Relaxed structures: Pnnm CaBr2(010) on I-42d CuInSe2(101)

4 cells of CaBr2(010) on 3 of CuInSe2(101), with [102] along [1-3-1]; the film is strained by +0.1% and −1.6% in the plane and +1.0% along its normal. The learned potential PET-MAD placed the film on the substrate, for up to three pairs of terminations. DFT then relaxed up to 6 Å on each side of the interface, with the rest of the substrate held and the rest of the film rigid, and the same atoms of each slab alone.

The interface (48 Br, 24 Ca, 30 Cu, 30 In and 60 Se atoms), relaxed in r2SCAN+rVV10:
192
Lattice="8.6791 6.4874 0 -8.6791 6.4874 0 0 0 60.48" pbc="T T F"
Se 1.609 2.059 7.165
Se -1.284 8.546 7.165
Se 4.502 8.546 7.165
Cu 0.001 0.68 7.938
Cu -2.892 7.167 7.938
Cu 2.894 7.167 7.938
Cu 0.295 3.376 8.533
Cu -2.598 9.863 8.533
Cu 3.188 9.863 8.533
Se -4.482 5.729 8.712
Se 1.304 5.729 8.712
Se 7.09 5.729 8.712
In -5.903 7.874 9.356
In -0.117 7.874 9.356
In 5.669 7.874 9.356
Se -1.355 3.284 10.171
Se -4.248 9.772 10.171
Se 1.538 9.772 10.171
In -2.915 5.309 10.76
In 2.871 5.309 10.76
In -0.022 11.796 10.76
Se -7.224 7.289 11.562
Se -1.438 7.289 11.562
Se 4.348 7.289 11.562
Cu 0 2.654 12.055
Cu -2.893 9.141 12.055
Cu 2.893 9.141 12.055
Se -4.514 4.598 12.702
Se 1.272 4.598 12.702
Se -1.621 11.085 12.702
Cu -5.786 6.542 13.349
Cu 0 6.542 13.349
Cu 5.786 6.542 13.349
Se -1.446 1.922 13.84
Se -4.34 8.409 13.84
Se 1.446 8.409 13.84
In -2.893 3.944 14.644
In 2.893 3.944 14.644
In 0 10.431 14.644
Se -7.058 5.888 15.291
Se -1.272 5.888 15.291
Se 4.514 5.888 15.291
In 0 1.345 15.939
In -2.893 7.833 15.939
In 2.893 7.833 15.939
Se -4.34 3.368 16.742
Se 1.446 3.368 16.742
Se -1.446 9.855 16.742
Cu -5.786 5.234 17.233
Cu 0 5.234 17.233
Cu 5.786 5.234 17.233
Se -4.514 7.178 17.881
Se 1.272 7.178 17.881
Se 7.058 7.178 17.881
Cu -2.893 2.635 18.528
Cu 2.893 2.635 18.528
Cu 0 9.123 18.528
Se -1.447 4.502 19.019
Se 4.34 4.502 19.019
Se 1.446 10.989 19.019
In 0 0.037 19.823
In -2.893 6.524 19.823
In 2.893 6.524 19.823
Se 1.621 1.981 20.47
Se -1.272 8.469 20.47
Se 4.514 8.469 20.47
In 0 3.926 21.117
In -2.893 10.413 21.117
In 2.893 10.413 21.117
Se -4.34 5.948 21.921
Se 1.447 5.948 21.921
Se 7.233 5.948 21.921
Cu -5.786 7.814 22.412
Cu 0 7.814 22.412
Cu 5.786 7.814 22.412
Se -1.621 3.271 23.06
Se 4.165 3.271 23.06
Se 1.272 9.759 23.06
Cu -2.893 5.216 23.707
Cu 2.893 5.216 23.707
Cu 0 11.703 23.707
Se -7.233 7.082 24.198
Se -1.446 7.082 24.198
Se 4.339 7.082 24.198
In 0 2.617 25.002
In -2.893 9.104 25.002
In 2.893 9.104 25.002
Se -4.165 4.561 25.649
Se 1.621 4.561 25.649
Se -1.272 11.049 25.649
In -5.786 6.506 26.296
In 0 6.506 26.296
In 5.786 6.506 26.296
Se -1.44 2.03 27.109
Se -4.333 8.518 27.106
Se 1.422 8.535 27.09
Cu -2.869 3.914 27.578
Cu 2.869 3.872 27.59
Cu -0.042 10.396 27.63
Se 4.181 5.798 28.225
Se -7.419 5.863 28.222
Se -1.606 5.855 28.245
Cu -2.966 7.738 28.931
Cu 2.814 7.684 28.851
Cu -0.08 1.259 28.962
Se 4.221 9.645 29.236
Se 1.384 3.168 29.348
Se -1.486 9.628 29.409
In -5.701 5.304 30.107
In 5.788 5.239 30.206
In 0.037 5.252 30.198
Se 1.789 7.025 30.895
Se -4.109 7.136 30.933
Se 7.416 7.104 30.944
In -2.77 2.677 31.09
In 0.367 9.135 31.154
In 3.017 2.645 31.29
Se -1.73 4.809 32.062
Se 1.427 11.262 32.106
Se 4.396 4.582 32.32
Br 1.034 2.21 33.206
Br 4.612 8.529 33.46
Br -0.139 8.34 33.764
Br -4.093 8.14 34.515
Ca 2.316 10.049 34.618
Ca -1.807 3.588 34.676
Ca -2.123 10.097 34.741
Ca 2.663 3.673 34.948
Br 0.185 11.706 35.716
Br 0.314 5.172 35.781
Br -4.087 4.864 35.937
Br 4.685 5.418 35.876
Br -1.835 1.925 36.996
Br 2.399 8.389 36.971
Br 2.321 2.103 37.305
Br -1.797 8.619 37.255
Ca -4.059 6.964 38.01
Ca 0.265 0.345 38.17
Ca 0.262 6.879 38.177
Ca 4.612 6.969 38.221
Br -6.241 5.436 39.367
Br -1.901 5.436 39.367
Br 2.438 5.436 39.367
Br 6.778 5.436 39.367
Br 0.269 2.192 40.432
Br -4.071 8.679 40.432
Br 0.268 8.679 40.432
Br 4.608 8.679 40.432
Ca -1.901 3.662 41.641
Ca 2.438 3.662 41.641
Ca -1.901 10.149 41.641
Ca 2.438 10.149 41.641
Br -4.071 5.132 42.851
Br 0.269 5.132 42.851
Br 4.608 5.132 42.851
Br 0.268 11.619 42.851
Br -1.901 1.889 43.916
Br 2.438 1.889 43.916
Br -1.901 8.376 43.916
Br 2.438 8.376 43.916
Ca 0.268 0.418 45.125
Ca -4.071 6.906 45.125
Ca 0.268 6.906 45.125
Ca 4.608 6.906 45.125
Br -6.241 5.436 46.334
Br -1.901 5.436 46.334
Br 2.438 5.436 46.334
Br 6.778 5.436 46.334
Br 0.269 2.192 47.399
Br -4.071 8.679 47.399
Br 0.268 8.679 47.399
Br 4.608 8.679 47.399
Ca -1.9 3.664 48.6
Ca 2.44 3.664 48.6
Ca -1.9 10.152 48.6
Ca 2.44 10.152 48.6
Br -4.069 5.28 49.626
Br 0.27 5.28 49.626
Br 4.61 5.28 49.626
Br 0.27 11.767 49.626
Br -1.897 2.106 51.018
Br 2.442 2.106 51.018
Br -1.897 8.593 51.018
Br 2.442 8.593 51.018
Ca 0.273 0.364 51.992
Ca -4.067 6.851 51.992
Ca 0.273 6.852 51.992
Ca 4.612 6.851 51.992
Br -6.235 5.677 53.329
Br -1.896 5.677 53.329
Br 2.444 5.677 53.329
Br 6.783 5.677 53.329

The strained slab of Pnnm CaBr2(010) alone (48 Br and 24 Ca atoms), relaxed in r2SCAN+rVV10:
72
Lattice="8.6791 6.4874 0 -8.6791 6.4874 0 0 0 33.6" pbc="T T F"
Br -4.066 8.906 6.849
Br 0.274 2.413 6.862
Br 0.276 8.903 6.855
Br 4.615 8.904 6.854
Ca -1.895 3.594 8.198
Ca 2.445 3.594 8.199
Ca -1.897 10.081 8.195
Ca 2.446 10.078 8.197
Br -4.066 5.331 9.169
Br 0.274 5.33 9.169
Br 4.615 5.335 9.165
Br 0.277 11.816 9.173
Br -1.9 2.015 10.562
Br 2.442 2.019 10.563
Br -1.898 8.505 10.56
Br 2.443 8.507 10.565
Ca 0.271 0.407 11.589
Ca -4.068 6.892 11.591
Ca 0.272 6.894 11.589
Ca 4.611 6.892 11.591
Br -6.236 5.418 12.789
Br -1.897 5.418 12.789
Br 2.443 5.418 12.789
Br 6.782 5.418 12.789
Br 0.273 2.175 13.855
Br -4.067 8.662 13.855
Br 0.273 8.662 13.855
Br 4.612 8.662 13.855
Ca -1.897 3.645 15.064
Ca 2.443 3.645 15.064
Ca -1.897 10.132 15.064
Ca 2.443 10.132 15.064
Br -4.067 5.115 16.273
Br 0.273 5.114 16.273
Br 4.612 5.115 16.273
Br 0.273 11.602 16.273
Br -1.897 1.871 17.338
Br 2.442 1.871 17.338
Br -1.897 8.358 17.338
Br 2.442 8.358 17.338
Ca 0.273 0.401 18.547
Ca -4.067 6.888 18.547
Ca 0.273 6.888 18.547
Ca 4.612 6.888 18.547
Br -6.236 5.418 19.756
Br -1.897 5.418 19.756
Br 2.443 5.418 19.756
Br 6.782 5.418 19.756
Br 0.273 2.175 20.822
Br -4.067 8.662 20.822
Br 0.273 8.662 20.822
Br 4.612 8.662 20.822
Ca -1.895 3.647 22.023
Ca 2.444 3.647 22.023
Ca -1.895 10.134 22.023
Ca 2.444 10.134 22.023
Br -4.065 5.263 23.048
Br 0.275 5.263 23.048
Br 4.614 5.263 23.048
Br 0.274 11.75 23.048
Br -1.893 2.088 24.44
Br 2.446 2.088 24.44
Br -1.893 8.576 24.44
Br 2.446 8.576 24.44
Ca 0.277 0.347 25.414
Ca -4.062 6.834 25.414
Ca 0.277 6.834 25.414
Ca 4.617 6.834 25.414
Br -6.231 5.659 26.751
Br -1.891 5.659 26.751
Br 2.448 5.659 26.751
Br 6.788 5.659 26.751

The interface (48 Br, 24 Ca, 30 Cu, 30 In and 60 Se atoms), relaxed in r2SCAN+rVV10:
192
Lattice="8.6791 6.4874 0 -8.6791 6.4874 0 0 0 60.48" pbc="T T F"
Se -4.401 5.8 7.266
Se 1.385 5.8 7.266
Se 7.171 5.8 7.266
Se -1.185 3.359 8.434
Se -4.078 9.846 8.434
Se 1.708 9.846 8.434
In -5.349 7.661 8.642
In 0.437 7.661 8.642
In 6.223 7.661 8.642
In -2.87 5.156 9.209
In 2.916 5.156 9.209
In 0.023 11.643 9.209
Se -7.359 7.267 10.17
Se -1.573 7.267 10.17
Se 4.214 7.267 10.17
Cu -0.144 2.715 10.491
Cu -3.037 9.202 10.491
Cu 2.749 9.202 10.491
Se -4.494 4.567 11.204
Se 1.292 4.567 11.204
Se -1.601 11.055 11.204
Cu -5.768 6.517 11.833
Cu 0.018 6.517 11.833
Cu 5.804 6.517 11.833
Se -1.458 1.921 12.36
Se -4.351 8.408 12.36
Se 1.434 8.408 12.36
In -2.893 3.944 13.155
In 2.893 3.944 13.155
In 0 10.431 13.155
Se -7.058 5.888 13.802
Se -1.272 5.888 13.802
Se 4.514 5.888 13.802
In 0 1.345 14.45
In -2.893 7.833 14.45
In 2.893 7.833 14.45
Se -4.34 3.368 15.254
Se 1.446 3.368 15.254
Se -1.446 9.855 15.254
Cu -5.786 5.234 15.745
Cu 0 5.234 15.745
Cu 5.786 5.234 15.745
Se -4.514 7.178 16.392
Se 1.272 7.178 16.392
Se 7.058 7.178 16.392
Cu -2.893 2.635 17.039
Cu 2.893 2.635 17.039
Cu 0 9.123 17.039
Se -1.447 4.502 17.53
Se 4.34 4.502 17.53
Se 1.446 10.989 17.53
In 0 0.037 18.334
In -2.893 6.524 18.334
In 2.893 6.524 18.334
Se 1.621 1.981 18.981
Se -1.272 8.469 18.981
Se 4.514 8.469 18.981
In 0 3.926 19.629
In -2.893 10.413 19.629
In 2.893 10.413 19.629
Se -4.34 5.948 20.432
Se 1.447 5.948 20.432
Se 7.233 5.948 20.432
Cu -5.786 7.814 20.923
Cu 0 7.814 20.923
Cu 5.786 7.814 20.923
Se -1.621 3.271 21.571
Se 4.165 3.271 21.571
Se 1.272 9.759 21.571
Cu -2.893 5.216 22.218
Cu 2.893 5.216 22.218
Cu 0 11.703 22.218
Se -7.233 7.082 22.709
Se -1.446 7.082 22.709
Se 4.339 7.082 22.709
In 0 2.617 23.513
In -2.893 9.104 23.513
In 2.893 9.104 23.513
Se -4.165 4.561 24.16
Se 1.621 4.561 24.16
Se -1.272 11.049 24.16
In -5.786 6.506 24.808
In 0 6.506 24.808
In 5.786 6.506 24.808
Se -1.446 2.041 25.611
Se -4.339 8.528 25.611
Se 1.447 8.528 25.611
Cu -2.893 3.907 26.102
Cu 2.893 3.907 26.102
Cu 0 10.395 26.102
Se -7.407 5.852 26.75
Se -1.621 5.852 26.75
Se 4.165 5.851 26.75
Cu -0.051 1.272 27.422
Cu -2.944 7.761 27.439
Cu 2.914 7.812 27.378
Se -1.489 9.647 27.843
Se 1.468 3.09 27.866
Se 4.368 9.656 27.908
In 0.063 5.149 28.607
In -5.716 5.221 28.635
In 5.76 5.155 28.697
Se 1.61 7.144 29.289
Se 7.283 7.191 29.353
Se -4.098 7.115 29.465
In -0.04 9.052 29.924
In 2.821 2.498 30.033
In -3.008 2.625 30.121
Se 1.316 11.196 30.566
Se -1.361 4.611 30.715
Se 4.135 4.684 30.686
Cu 0.342 0.364 30.863
Cu 2.962 6.764 31.208
Cu -2.557 6.646 31.262
Cu 0.411 3.746 31.922
Cu -2.81 10.253 31.883
Se -1.341 8.52 32.063
Se 4.153 8.572 32.147
Se 1.575 1.786 32.231
Cu 2.652 10.295 32.242
Br 1.531 5.698 33.211
Br -3.04 5.52 33.592
Br 6.152 5.543 33.617
Br 1.684 11.588 34.13
Ca -0.7 7.067 34.534
Ca 3.87 7.057 34.592
Ca -0.415 0.546 34.664
Ca -5.042 7.113 34.696
Br -2.627 2.173 35.682
Br -2.816 8.71 35.67
Br 1.573 2.251 35.807
Br 1.584 8.408 35.815
Br -0.579 5.397 36.892
Br 3.784 5.393 36.931
Br -4.858 5.531 37.116
Br -0.58 11.987 37.085
Ca 1.62 10.358 38.009
Ca -2.724 3.858 38.053
Ca 1.599 3.914 38.114
Ca -2.732 10.347 38.07
Br -0.56 2.402 39.271
Br -4.899 8.889 39.271
Br -0.559 8.889 39.271
Br 3.78 8.889 39.271
Br -7.069 5.646 40.336
Br -2.729 5.646 40.336
Br 1.61 5.646 40.336
Br 5.95 5.646 40.336
Ca -0.559 0.628 41.545
Ca -4.899 7.116 41.545
Ca -0.559 7.116 41.545
Ca 3.78 7.116 41.545
Br -2.729 2.098 42.755
Br 1.61 2.098 42.755
Br -2.729 8.585 42.755
Br 1.61 8.586 42.755
Br -4.899 5.342 43.819
Br -0.56 5.342 43.819
Br 3.78 5.342 43.819
Br -0.56 11.829 43.819
Ca -2.729 3.872 45.029
Ca 1.61 3.872 45.029
Ca -2.729 10.359 45.029
Ca 1.61 10.359 45.029
Br -0.56 2.402 46.238
Br -4.899 8.889 46.238
Br -0.559 8.889 46.238
Br 3.78 8.889 46.238
Br -7.069 5.646 47.303
Br -2.729 5.646 47.303
Br 1.61 5.646 47.303
Br 5.95 5.646 47.303
Ca -0.558 0.631 48.504
Ca -4.898 7.118 48.504
Ca -0.558 7.118 48.504
Ca 3.781 7.118 48.504
Br -2.728 2.246 49.53
Br 1.612 2.246 49.53
Br -2.728 8.733 49.53
Br 1.612 8.733 49.53
Br -4.895 5.559 50.922
Br -0.556 5.559 50.922
Br 3.784 5.559 50.922
Br -0.556 12.047 50.922
Ca -2.725 3.818 51.896
Ca 1.615 3.818 51.896
Ca -2.725 10.305 51.896
Ca 1.615 10.305 51.896
Br -0.554 2.643 53.233
Br -4.893 9.13 53.233
Br -0.554 9.13 53.233
Br 3.786 9.13 53.233
